Relaxed structures from a DFT study of interstitial H in amorphous In-Ga-Zn oxide (In:Ga:Zn = 10:1:1)

They can include metastable forms and reference structures, such as a clean host or a free molecule. Learned potentials proposed many of the starting structures, and made any amorphous part.

A periodic cell (Ga6HIn60O105Zn6, charge -1), relaxed in r2SCAN:
178
Lattice="13.3139 0 0 0 13.3139 0 0 0 13.3139" pbc="T T T"
O 2.379 4.867 0.094
O 1.831 7.766 0.081
In 13.004 7.859 0.08
O 12.479 2.2 0.174
Zn 10.793 5.748 0.155
O 8.632 10.689 0.174
In 6.327 3.287 0.276
In 6.285 6.663 0.311
O 1.919 2.372 0.483
O 12.723 5.674 0.609
In 6.732 9.623 0.574
In 10.251 9.616 0.744
O 10.052 0.185 0.93
O 6.112 11.608 0.868
O 4.874 8.405 0.963
In 2.95 9.567 0.958
In 13.006 11.487 1.008
In 8.144 12.616 0.965
O 4.661 2.286 1.073
O 4.863 5.408 1.222
In 0.546 1.143 1.4
In 3.019 6.49 1.369
O 9.691 3.182 1.601
Ga 8.531 4.671 1.693
O 1.337 10.641 1.833
O 10.004 5.845 1.933
In 2.983 3.468 1.969
O 11.409 10.788 2.18
O 6.868 0.443 2.316
O 7.022 3.573 2.291
O 7.425 6.232 2.292
O 12.733 7.955 2.306
O 12.84 13.096 2.468
O 2.735 8.171 2.639
In 5.19 12.202 2.594
O 9.508 9.075 2.696
O 3.772 10.653 2.731
O 2.164 5.242 2.815
O 6.708 9.282 2.759
In 11.915 5.833 2.91
In 10.768 12.788 2.906
In 5.625 2.033 3.026
O 12.138 3.643 3.082
O 1.604 2.008 3.227
O 8.816 11.896 3.164
O 4.169 0.515 3.294
Ga 10.396 2.888 3.276
In 5.892 5.189 3.296
In 4.793 8.664 3.325
In 8.756 7.26 3.424
Ga 2.046 10.858 3.532
O 4.365 3.668 3.557
In 11.466 9.166 3.576
O 9.74 1.211 3.795
In 1.068 7.8 3.826
O 4.704 6.704 4.057
In 7.951 10.224 4.135
O 10.674 7.129 4.223
In 7.801 0.146 4.263
Ga 2.692 0.874 4.309
O 9.675 4.138 4.436
O 6.321 11.802 4.373
O 1.911 12.476 4.445
O 13.155 6.253 4.505
In 0.128 2.996 4.57
O 0.977 9.789 4.62
In 3.188 5.349 4.713
O 6.713 1.908 4.863
O 11.442 12.534 4.931
H 11.595 2.089 5.082
O 6.941 5.152 5.117
O 8.292 8.394 5.214
O 4.425 9.617 5.185
Zn 7.881 3.495 5.353
In 0.081 12.661 5.418
O 1.529 4.224 5.468
O 2.167 7.109 5.52
O 11.506 9.476 5.619
O 3.42 1.592 5.805
In 10.428 0.829 5.941
O 0.507 1.34 5.885
Ga 10.539 4.202 6.101
In 10.61 7.647 6.239
In 5.35 11.233 6.176
O 8.633 13.171 6.167
O 4.17 4.327 6.33
In 5.341 1.872 6.535
O 12.339 3.952 6.488
In 0.524 5.847 6.486
In 3.297 8.588 6.554
O 9.457 2.764 6.65
Zn 2.655 3.158 6.665
O 7.28 10.521 6.679
In 5.818 5.404 6.906
O 10.045 5.743 6.917
In 13.106 9.562 6.946
O 5.814 13.131 7.146
O 6.676 3.338 7.33
O 12.577 7.411 7.274
In 7.499 8.526 7.26
O 0.242 11.668 7.285
O 4.557 7.209 7.432
In 12.899 2.166 7.608
O 1.695 9.273 7.703
O 4.204 10.535 7.827
O 11.345 0.713 7.861
O 9.502 8.31 7.937
In 7.838 12.309 7.868
O 7.29 6.481 7.965
O 1.416 3.089 8.139
O 1.854 5.986 8.141
In 8.371 2.775 8.411
O 2.808 13.1 8.375
O 4.429 1.876 8.538
In 2.2 11.156 8.464
In 9.265 6.184 8.794
Zn 12.796 12.653 8.778
Ga 3.427 6.648 8.88
O 12.065 9.533 8.981
Zn 10.111 9.819 9.016
In 4.812 13.08 9.081
O 8.483 0.851 9.235
O 4.885 5.38 9.226
O 9.346 11.602 9.171
In 2.292 1.569 9.338
O 6.768 8.796 9.286
O 0.18 1.086 9.378
O 12.636 5.236 9.374
In 12.442 7.361 9.429
O 9.613 4.116 9.5
O 6.558 11.814 9.511
Zn 10.342 0.13 9.659
In 1.298 4.61 9.69
In 5.058 3.361 9.784
In 5.145 10.003 9.763
O 3.78 8.316 9.868
In 6.183 6.913 9.953
O 7.114 3.172 10.143
O 1.051 11.221 10.236
O 10.61 6.875 10.255
O 2.968 3.481 10.408
In 11.48 3.895 10.527
O 3.993 11.642 10.493
O 11.861 12.426 10.503
O 2.413 6.231 10.667
O 8.059 6.247 10.671
In 12.531 10.393 10.887
In 7.364 1.172 11.011
O 9.673 9.649 10.978
In 8.102 11.014 10.995
O 5.291 0.762 11.069
O 10.95 1.762 11.105
O 0.103 8.24 11.141
O 0.14 3.417 11.205
O 2.097 0.883 11.298
In 2.245 8.29 11.32
In 8.428 4.287 11.422
In 12.994 1.024 11.469
In 9.275 7.744 11.64
In 3.718 5.072 11.841
O 5.273 6.471 11.804
O 6.223 10.221 11.76
In 2.233 12.097 11.79
O 4.982 3.367 11.988
O 7.615 12.77 12.133
In 5.383 12.145 12.192
O 10.386 4.312 12.28
O 2.659 10.102 12.336
In 3.647 1.603 12.573
O 8.107 2.362 12.586
O 12.273 10.02 12.975
O 0.455 12.922 12.989
O 7.814 7.981 13.145
In 10.284 2.062 13.228
In 0.448 3.976 13.191
O 10.816 7.731 13.167
O 3.69 12.869 13.195
O 7.651 4.946 13.296

A periodic cell (Ga6HIn60O105Zn6, charge -1), relaxed in HSE06:
178
Lattice="13.3139 0 0 0 13.3139 0 0 0 13.3139" pbc="T T T"
O 2.385 4.869 0.091
O 1.814 7.761 0.081
In 12.992 7.867 0.093
O 12.49 2.26 0.242
Zn 10.806 5.766 0.191
O 8.622 10.672 0.219
In 6.327 3.288 0.265
In 6.263 6.662 0.29
O 1.938 2.37 0.496
In 6.696 9.637 0.529
O 12.737 5.699 0.59
In 10.237 9.613 0.775
O 6.105 11.634 0.846
O 10.035 0.195 0.941
O 4.829 8.418 0.91
In 2.929 9.571 0.935
In 12.996 11.496 0.982
In 8.146 12.609 0.957
O 4.678 2.28 1.067
O 4.858 5.43 1.213
In 0.55 1.155 1.393
In 3.013 6.492 1.368
O 9.693 3.192 1.623
Ga 8.526 4.678 1.69
O 1.342 10.68 1.795
In 2.999 3.463 1.966
O 10.014 5.838 1.968
O 11.413 10.768 2.18
O 6.884 0.423 2.333
O 7.014 3.574 2.273
O 7.438 6.228 2.304
O 12.702 7.953 2.326
O 12.819 13.098 2.404
O 2.713 8.176 2.618
In 5.214 12.181 2.603
O 9.496 9.053 2.724
O 6.636 9.339 2.682
O 3.764 10.662 2.712
O 2.179 5.227 2.801
In 10.774 12.788 2.902
In 5.641 2.02 3.019
In 11.896 5.853 2.967
O 1.602 2.006 3.229
O 12.119 3.682 3.161
O 8.832 11.896 3.163
O 4.191 0.5 3.289
Ga 10.383 2.897 3.306
In 5.892 5.186 3.284
In 4.766 8.675 3.304
O 4.383 3.66 3.533
In 8.733 7.241 3.477
Ga 2.041 10.889 3.495
In 11.447 9.165 3.595
O 9.76 1.202 3.802
In 1.065 7.842 3.833
O 4.69 6.708 3.989
In 7.93 10.21 4.03
In 7.819 0.135 4.265
Ga 2.714 0.88 4.296
O 10.634 7.132 4.272
O 6.342 11.78 4.377
O 1.899 12.499 4.421
O 9.662 4.114 4.489
O 13.135 6.327 4.542
In 0.14 2.991 4.585
O 0.995 9.815 4.577
In 3.192 5.364 4.685
O 6.712 1.883 4.86
O 11.476 12.547 4.915
H 11.586 2.096 5.141
O 6.913 5.144 5.114
O 8.117 8.423 5.148
O 4.426 9.61 5.175
Zn 7.862 3.488 5.38
In 0.099 12.666 5.437
O 1.526 4.244 5.451
O 2.182 7.12 5.501
O 11.564 9.425 5.633
O 3.443 1.613 5.787
O 0.513 1.34 5.883
In 10.436 0.808 5.952
Ga 10.553 4.156 6.141
In 5.372 11.199 6.175
O 8.64 13.162 6.168
O 4.151 4.386 6.308
In 10.725 7.585 6.287
In 5.359 1.828 6.54
O 12.354 3.932 6.523
In 0.572 5.868 6.48
In 3.31 8.585 6.545
O 9.462 2.74 6.696
Zn 2.67 3.182 6.652
O 7.255 10.51 6.757
In 5.814 5.396 6.906
O 10.093 5.713 6.954
In 13.106 9.578 7.005
O 5.806 13.107 7.146
In 7.507 8.511 7.236
O 6.683 3.314 7.316
O 12.628 7.402 7.331
O 0.264 11.67 7.283
O 4.543 7.208 7.438
In 12.916 2.146 7.606
O 1.714 9.299 7.669
O 11.379 0.689 7.85
O 4.209 10.531 7.818
O 7.301 6.469 7.945
O 9.51 8.299 7.872
In 7.827 12.29 7.853
O 1.429 3.076 8.136
O 1.857 5.971 8.149
In 8.37 2.772 8.434
In 2.234 11.162 8.447
O 2.824 13.106 8.389
O 4.455 1.872 8.547
In 9.261 6.173 8.793
Zn 12.883 12.639 8.833
Ga 3.427 6.644 8.886
O 12.061 9.533 9.003
Zn 10.096 9.781 9.016
O 9.334 11.582 9.135
In 4.823 13.076 9.088
O 4.899 5.37 9.205
O 8.501 0.854 9.255
In 2.308 1.577 9.338
O 6.728 8.759 9.261
O 0.192 1.105 9.396
O 9.617 4.112 9.525
O 12.639 5.252 9.48
In 12.436 7.356 9.473
O 6.556 11.811 9.504
Zn 10.346 0.043 9.573
In 1.294 4.6 9.688
In 5.137 9.985 9.746
In 5.063 3.359 9.79
In 6.194 6.885 9.94
O 3.748 8.32 9.875
O 7.114 3.17 10.152
O 10.573 6.94 10.224
O 1.032 11.287 10.183
O 2.977 3.499 10.383
O 3.994 11.624 10.478
O 11.847 12.415 10.5
In 11.479 3.891 10.581
O 2.416 6.222 10.666
O 8.06 6.24 10.667
In 12.557 10.408 10.888
In 7.389 1.169 11.022
O 9.585 9.64 10.951
In 8.073 11.029 10.955
O 5.327 0.742 11.064
O 0.104 8.254 11.145
O 10.986 1.803 11.186
O 0.153 3.403 11.23
O 2.135 0.895 11.289
In 2.237 8.269 11.331
In 8.429 4.29 11.43
In 12.993 1.053 11.473
In 9.248 7.751 11.646
O 6.21 10.239 11.742
In 3.709 5.056 11.836
O 5.275 6.429 11.778
In 2.236 12.11 11.76
O 4.966 3.348 11.989
O 7.642 12.759 12.122
In 5.387 12.153 12.175
O 10.369 4.358 12.293
O 2.566 10.107 12.324
In 3.652 1.59 12.589
O 8.105 2.371 12.588
O 12.27 10.03 12.962
O 0.439 12.948 12.958
O 7.764 7.982 13.118
In 0.459 3.993 13.2
O 10.791 7.757 13.17
O 3.688 12.86 13.157
In 10.298 2.07 13.265
O 7.639 4.948 13.298

A periodic cell (Ga6In60O105Zn6), relaxed in r2SCAN:
177
Lattice="13.3139 0 0 0 13.3139 0 0 0 13.3139" pbc="T T T"
O 2.369 4.872 0.086
O 1.824 7.767 0.061
In 12.998 7.878 0.108
In 6.322 3.298 0.23
Zn 10.782 5.764 0.208
O 8.625 10.708 0.191
O 12.472 2.251 0.273
In 6.257 6.701 0.271
O 1.924 2.363 0.507
In 6.704 9.671 0.549
O 12.713 5.687 0.685
In 10.216 9.599 0.769
O 6.116 11.682 0.821
O 4.853 8.452 0.923
In 2.937 9.595 0.917
In 8.154 12.653 0.931
O 10.051 0.232 0.98
O 4.669 2.296 1.034
In 13.001 11.472 1.009
O 4.835 5.448 1.198
In 0.543 1.134 1.421
In 2.983 6.508 1.37
O 9.617 3.165 1.664
Ga 8.498 4.706 1.656
O 1.346 10.657 1.83
In 3.002 3.495 1.938
O 9.997 5.804 2.002
O 7.419 6.289 2.245
O 11.389 10.769 2.169
O 6.942 0.475 2.329
O 6.997 3.621 2.263
O 12.716 7.99 2.339
O 12.868 13.063 2.496
O 2.719 8.207 2.615
In 5.247 12.195 2.594
O 9.475 9.057 2.736
O 6.648 9.405 2.717
O 3.782 10.692 2.702
O 2.157 5.236 2.813
In 11.937 5.874 2.929
In 10.797 12.769 2.907
In 5.644 2.046 2.965
O 4.201 0.524 3.238
O 12.059 3.669 3.247
In 5.864 5.245 3.215
O 8.84 11.942 3.208
O 1.59 2.019 3.26
Ga 10.348 2.911 3.315
In 4.771 8.706 3.3
O 4.375 3.684 3.531
In 8.713 7.233 3.503
Ga 2.078 10.898 3.517
In 11.426 9.181 3.607
In 1.08 7.863 3.848
O 10.017 1.214 3.984
O 4.676 6.737 4.011
In 7.945 10.245 4.102
In 7.838 0.185 4.295
Ga 2.753 0.891 4.259
O 10.64 7.088 4.27
O 6.35 11.851 4.38
O 1.921 12.527 4.436
O 13.185 6.297 4.509
In 0.211 3.078 4.583
O 1.037 9.847 4.643
O 9.586 3.929 4.673
In 3.24 5.349 4.7
O 6.691 1.937 4.805
O 11.437 12.288 4.911
O 6.932 5.312 5.037
O 8.188 8.431 5.193
O 4.419 9.652 5.164
Zn 7.746 3.593 5.262
In 0.078 12.569 5.375
O 1.652 4.235 5.476
O 2.202 7.118 5.512
O 11.572 9.404 5.646
O 12.988 1.334 5.721
O 3.348 1.591 5.812
In 10.578 0.563 6.03
O 8.608 0.016 6.231
Ga 10.631 4.17 6.196
In 5.35 11.265 6.154
O 12.463 4.023 6.349
O 4.342 4.186 6.319
In 10.708 7.576 6.286
In 5.343 1.959 6.487
In 0.571 5.847 6.469
In 3.313 8.614 6.548
O 7.28 10.567 6.684
Zn 2.703 3.199 6.755
In 5.863 5.459 6.883
O 10.052 5.694 6.961
In 13.146 9.559 6.998
O 10.317 2.569 7.115
O 7.016 3.321 7.139
O 5.788 13.172 7.109
O 12.637 7.387 7.316
In 7.525 8.568 7.251
O 0.348 11.648 7.257
O 4.552 7.189 7.395
In 12.637 2.161 7.671
O 1.73 9.234 7.768
O 4.207 10.54 7.794
O 11.421 0.277 7.919
O 9.525 8.275 7.913
In 7.791 12.334 7.865
O 7.292 6.524 7.959
O 1.293 3.011 8.061
O 1.943 5.844 8.077
In 8.569 2.702 8.365
O 2.779 13.151 8.367
O 4.468 1.943 8.461
In 2.239 11.168 8.452
In 9.242 6.183 8.813
Ga 3.441 6.617 8.856
Zn 12.914 12.58 8.873
O 12.064 9.525 8.991
Zn 10.11 9.759 9.027
In 4.788 13.144 9.044
O 9.267 11.501 9.142
O 8.551 0.8 9.232
O 4.918 5.37 9.202
In 2.199 1.582 9.332
O 12.609 5.216 9.341
O 6.779 8.834 9.276
O 0.072 1.143 9.419
O 9.615 4.132 9.541
In 12.435 7.345 9.457
O 6.512 11.869 9.511
Zn 10.33 13.204 9.586
In 1.261 4.573 9.65
In 5.138 10.031 9.734
In 5.062 3.352 9.802
In 6.161 6.952 9.944
O 3.818 8.29 9.857
O 7.14 3.134 10.05
O 0.968 11.331 10.157
O 2.944 3.464 10.345
O 10.601 6.865 10.274
O 3.943 11.654 10.435
In 11.473 3.932 10.594
O 2.386 6.226 10.613
O 11.819 12.399 10.607
O 8.03 6.26 10.668
In 12.511 10.374 10.912
O 5.284 0.803 11.031
In 7.386 1.172 10.966
O 9.681 9.64 10.997
In 8.088 10.992 10.983
O 0.1 8.241 11.14
O 10.951 1.837 11.203
O 0.138 3.479 11.242
O 2.048 0.9 11.292
In 2.248 8.27 11.294
In 8.402 4.283 11.39
In 12.911 0.996 11.504
In 9.267 7.734 11.655
O 6.194 10.251 11.738
In 3.679 5.088 11.814
O 5.233 6.487 11.781
In 2.2 12.118 11.752
O 4.949 3.396 11.966
In 5.376 12.186 12.14
O 7.632 12.777 12.095
O 10.344 4.351 12.33
O 2.554 10.113 12.292
In 3.613 1.609 12.555
O 8.078 2.377 12.569
O 12.277 9.993 12.993
O 0.429 12.936 13.006
O 7.784 8.022 13.118
O 3.671 12.872 13.139
In 0.439 3.987 13.228
O 10.798 7.726 13.2
In 10.277 2.107 13.266
O 7.625 4.97 13.265

A periodic cell (Ga6HIn60O105Zn6, charge +1), relaxed in r2SCAN:
178
Lattice="13.3139 0 0 0 13.3139 0 0 0 13.3139" pbc="T T T"
O 12.494 2.222 0.074
O 2.416 4.862 0.135
O 1.842 7.764 0.053
In 13.029 7.859 0.12
O 8.708 10.711 0.123
In 6.321 3.266 0.221
Zn 10.834 5.708 0.176
In 6.28 6.716 0.257
O 1.908 2.386 0.516
In 6.821 9.652 0.559
In 10.301 9.61 0.721
O 12.726 5.68 0.798
O 6.206 11.639 0.85
O 4.921 8.551 0.928
In 2.96 9.617 0.924
In 8.197 12.643 0.935
O 10.077 0.243 0.99
O 4.659 2.33 1.077
In 13.048 11.457 1.057
O 4.862 5.556 1.29
In 2.982 6.511 1.345
In 0.508 1.165 1.38
O 9.588 3.161 1.641
Ga 8.5 4.71 1.638
O 9.995 5.816 1.948
O 1.356 10.598 1.904
In 2.972 3.49 1.98
O 11.422 10.802 2.181
O 6.95 0.481 2.324
O 6.995 3.599 2.255
O 7.423 6.264 2.272
O 12.801 8.036 2.316
O 12.872 13.105 2.482
O 2.834 8.19 2.62
In 5.261 12.246 2.55
O 9.552 9.081 2.66
O 3.797 10.736 2.736
O 6.801 9.299 2.767
O 2.243 5.286 2.871
In 11.94 5.84 2.91
In 10.815 12.777 2.944
In 5.649 2.039 2.987
O 12.033 3.612 3.146
O 4.172 0.542 3.173
In 5.868 5.189 3.179
In 4.834 8.843 3.232
O 8.855 11.929 3.22
O 1.575 2.032 3.261
Ga 10.301 2.91 3.299
In 8.772 7.297 3.38
O 4.372 3.691 3.562
In 11.479 9.163 3.563
Ga 2.086 10.895 3.576
In 1.156 7.822 3.811
O 9.986 1.224 3.989
O 4.794 6.843 4.141
Ga 2.741 0.877 4.219
O 10.683 7.095 4.207
In 7.975 10.266 4.2
In 7.859 0.187 4.297
O 13.227 6.302 4.437
O 6.335 11.848 4.36
O 1.888 12.533 4.45
In 0.139 3.066 4.567
O 9.489 3.99 4.581
O 1.177 9.76 4.734
O 6.692 1.929 4.82
In 3.231 5.261 4.787
H 5.457 6.868 4.852
O 11.464 12.359 4.954
O 6.734 5.318 5.1
O 8.359 8.396 5.221
O 4.522 9.56 5.189
Zn 7.686 3.639 5.26
O 1.608 4.171 5.497
O 2.236 7.051 5.503
In 0.085 12.698 5.463
O 11.571 9.416 5.604
O 12.926 1.414 5.819
O 3.387 1.509 5.776
In 10.584 0.641 6.069
O 12.36 4.124 6.108
Ga 10.543 4.214 6.121
In 5.352 11.247 6.147
In 10.599 7.625 6.221
O 8.638 13.274 6.224
O 4.27 4.146 6.363
In 0.485 5.813 6.405
In 5.344 1.896 6.504
In 3.279 8.61 6.541
O 7.312 10.532 6.616
Zn 2.675 3.058 6.712
O 9.946 5.735 6.883
In 13.165 9.593 6.9
O 10.169 2.617 7.013
O 6.945 3.327 7.142
In 5.812 5.328 7.062
O 5.791 13.135 7.11
O 12.56 7.37 7.299
In 7.54 8.538 7.259
O 0.341 11.678 7.281
O 4.436 7.1 7.384
In 12.583 2.331 7.807
O 1.69 9.215 7.779
O 4.183 10.507 7.77
In 7.786 12.322 7.86
O 11.429 0.409 7.994
O 1.368 2.882 8.047
O 7.266 6.505 7.984
O 9.534 8.271 7.963
O 1.701 5.938 8.145
In 8.513 2.714 8.353
O 2.785 13.116 8.392
O 4.479 1.895 8.484
In 2.221 11.148 8.467
O 12.41 4.148 8.838
In 9.263 6.158 8.79
Ga 3.35 6.592 8.866
O 12.077 9.623 8.945
Zn 12.916 12.649 8.89
Zn 10.121 9.815 8.986
In 4.791 13.118 9.071
O 8.496 0.805 9.196
O 4.884 5.337 9.214
O 6.774 8.819 9.249
O 9.261 11.522 9.169
In 2.186 1.525 9.396
In 12.449 7.545 9.381
O 9.503 4.135 9.546
O 6.508 11.84 9.493
O 0.07 1.169 9.618
In 1.134 4.507 9.573
Zn 10.29 13.267 9.588
In 5.16 10.027 9.72
In 4.997 3.307 9.842
O 3.85 8.285 9.857
In 6.14 6.954 9.958
O 7.077 3.124 10.063
O 10.788 6.67 10.215
O 0.957 11.384 10.175
O 2.853 3.489 10.352
O 3.967 11.615 10.466
In 11.381 3.849 10.589
O 2.383 6.247 10.579
O 11.742 12.356 10.627
O 8.076 6.31 10.657
In 12.532 10.387 10.925
In 7.38 1.155 10.959
O 9.761 9.58 10.96
In 8.156 10.963 11.021
O 5.3 0.764 11.075
O 0.124 8.284 11.093
O 10.843 1.771 11.188
O 2.2 0.867 11.346
O 13.284 4.388 11.325
In 2.275 8.274 11.284
In 8.335 4.293 11.377
In 12.712 0.768 11.57
In 9.372 7.678 11.623
O 6.263 10.221 11.74
In 3.618 5.065 11.773
O 5.228 6.439 11.792
In 2.249 12.113 11.769
O 4.897 3.376 11.992
O 7.668 12.766 12.092
In 5.428 12.141 12.157
O 10.269 4.306 12.338
O 2.508 10.108 12.313
In 3.669 1.553 12.636
O 8.042 2.362 12.568
O 12.312 9.988 13.009
O 0.452 12.889 13.018
O 7.86 7.986 13.116
In 0.457 4.03 13.244
O 10.865 7.689 13.159
O 3.743 12.796 13.223
In 10.218 2.115 13.251
O 7.583 4.962 13.262

A periodic cell (Ga6HIn60O105Zn6, charge +1), relaxed in HSE06:
178
Lattice="13.3139 0 0 0 13.3139 0 0 0 13.3139" pbc="T T T"
O 12.505 2.257 0.101
O 2.42 4.864 0.13
O 1.812 7.763 0.059
In 13.009 7.879 0.148
In 6.327 3.261 0.208
Zn 10.84 5.723 0.194
In 6.259 6.714 0.236
O 8.692 10.698 0.177
O 1.918 2.389 0.524
In 6.785 9.665 0.534
O 12.73 5.698 0.809
In 10.284 9.615 0.755
O 6.196 11.664 0.84
O 4.883 8.57 0.903
In 2.946 9.62 0.916
In 8.193 12.636 0.928
O 10.052 0.254 1.004
In 13.037 11.463 1.042
O 4.674 2.329 1.069
O 4.859 5.597 1.295
In 2.966 6.511 1.344
In 0.509 1.174 1.361
Ga 8.498 4.718 1.637
O 9.597 3.177 1.659
O 1.36 10.633 1.874
In 2.978 3.482 1.979
O 10.006 5.815 1.969
O 6.988 3.595 2.236
O 11.424 10.792 2.186
O 6.961 0.46 2.346
O 7.441 6.253 2.293
O 12.78 8.046 2.333
O 12.846 13.115 2.423
O 2.814 8.187 2.611
In 5.278 12.223 2.57
O 9.544 9.065 2.692
O 6.738 9.357 2.716
O 3.786 10.741 2.735
O 2.261 5.271 2.861
In 11.941 5.853 2.932
In 10.814 12.783 2.946
In 5.661 2.027 2.979
O 4.191 0.529 3.171
O 12.028 3.64 3.191
In 5.868 5.182 3.163
In 4.806 8.847 3.227
O 8.871 11.927 3.245
O 1.575 2.031 3.263
Ga 10.301 2.925 3.321
In 8.777 7.273 3.416
O 4.384 3.685 3.536
In 11.47 9.166 3.579
Ga 2.071 10.916 3.554
In 1.155 7.847 3.825
O 10.001 1.23 3.994
O 4.805 6.844 4.12
In 7.964 10.246 4.131
Ga 2.756 0.882 4.209
O 10.673 7.098 4.244
In 7.858 0.168 4.307
O 6.346 11.825 4.372
O 1.87 12.553 4.433
O 13.224 6.339 4.452
In 0.145 3.072 4.577
O 9.491 3.983 4.615
O 1.15 9.782 4.692
O 6.686 1.91 4.821
In 3.235 5.264 4.77
H 5.479 6.853 4.818
O 11.489 12.397 4.949
O 6.711 5.301 5.092
O 8.244 8.407 5.174
O 4.5 9.56 5.185
Zn 7.675 3.63 5.271
O 1.611 4.182 5.486
O 2.249 7.054 5.493
In 0.096 12.725 5.478
O 11.593 9.394 5.614
O 12.955 1.431 5.828
O 3.412 1.52 5.761
In 10.576 0.646 6.069
O 12.374 4.133 6.125
Ga 10.557 4.199 6.146
In 5.367 11.213 6.157
O 8.643 13.266 6.225
O 4.258 4.182 6.344
In 10.673 7.592 6.257
In 0.511 5.818 6.405
In 5.357 1.861 6.512
In 3.295 8.594 6.546
Zn 2.687 3.068 6.701
O 7.294 10.518 6.667
O 9.988 5.727 6.916
In 13.167 9.616 6.908
O 10.153 2.607 7.02
In 5.806 5.327 7.053
O 5.789 13.111 7.115
O 6.94 3.309 7.153
In 7.543 8.524 7.245
O 12.592 7.372 7.332
O 0.352 11.689 7.272
O 4.428 7.098 7.409
O 1.699 9.249 7.728
In 12.615 2.313 7.812
O 4.186 10.504 7.774
In 7.778 12.306 7.843
O 9.535 8.269 7.922
O 11.456 0.416 7.975
O 7.277 6.488 7.967
O 1.389 2.86 8.05
O 1.704 5.912 8.154
In 8.512 2.72 8.368
In 2.239 11.156 8.447
O 2.809 13.116 8.408
O 4.517 1.887 8.492
In 9.261 6.156 8.796
O 12.418 4.084 8.871
Ga 3.344 6.586 8.884
Zn 12.939 12.651 8.892
O 12.073 9.64 8.958
Zn 10.109 9.801 8.987
O 9.256 11.521 9.133
In 4.809 13.11 9.082
O 8.507 0.816 9.207
O 4.893 5.324 9.207
O 6.721 8.778 9.225
In 2.2 1.519 9.402
In 12.426 7.575 9.398
O 6.518 11.819 9.484
Zn 10.292 13.22 9.53
O 0.089 1.158 9.64
O 9.511 4.135 9.559
In 1.135 4.489 9.575
In 5.141 10.004 9.718
In 5.012 3.303 9.844
In 6.151 6.919 9.945
O 3.794 8.3 9.861
O 7.087 3.127 10.084
O 10.758 6.728 10.205
O 0.983 11.387 10.157
O 2.864 3.494 10.336
O 3.986 11.608 10.466
In 11.387 3.822 10.613
O 2.386 6.24 10.588
O 11.751 12.343 10.607
O 8.078 6.304 10.657
O 9.651 9.575 10.93
In 12.584 10.4 10.925
In 7.406 1.156 10.969
In 8.108 10.98 10.968
O 5.341 0.747 11.07
O 0.122 8.298 11.083
O 10.864 1.785 11.245
O 2.254 0.86 11.334
O 13.287 4.394 11.328
In 2.258 8.265 11.298
In 8.348 4.297 11.385
In 12.69 0.75 11.565
In 9.335 7.696 11.634
O 6.249 10.236 11.734
In 3.614 5.05 11.766
O 5.227 6.413 11.77
In 2.27 12.113 11.753
O 4.893 3.364 11.989
O 7.692 12.756 12.083
In 5.432 12.149 12.152
O 10.271 4.328 12.339
O 2.469 10.108 12.316
In 3.679 1.544 12.648
O 8.049 2.367 12.573
O 12.303 9.999 12.999
O 0.437 12.896 12.993
O 7.811 7.988 13.106
In 0.459 4.051 13.244
O 10.84 7.717 13.162
O 3.745 12.795 13.199
In 10.226 2.123 13.284
O 7.576 4.962 13.264
